Relaxed structures from a DFT study of gaseous TaOBr2; name: dibromooxotantalum

They can include metastable forms and fragments. An ion may have rearranged or come apart. Learned potentials proposed many of the starting structures.

The neutral form of TaOBr2 (2 Br, 1 O and 1 Ta atoms, doublet), relaxed in ωB97X-D3(BJ):
4
pbc="F F F"
Ta 0.032 -0.047 -0.056
O 0.724 -1.048 -1.242
Br 0.274 2.34 -0.485
Br -1.03 -1.244 1.782

The cation of TaOBr2 (2 Br, 1 O and 1 Ta atoms, charge +1, singlet), relaxed in ωB97X-D3(BJ):
4
pbc="F F F"
Ta 0.577 -0.098 0.142
O 0.521 -0.993 -1.27
Br -0.038 2.101 -0.442
Br -1.06 -1.011 1.57

The anion of TaOBr2 (2 Br, 1 O and 1 Ta atoms, charge -1, singlet), relaxed in ωB97X-D3(BJ):
4
pbc="F F F"
Ta 0.017 -0.024 -0.028
O 0.786 -1.037 -1.186
Br 0.287 2.401 -0.574
Br -1.09 -1.34 1.787
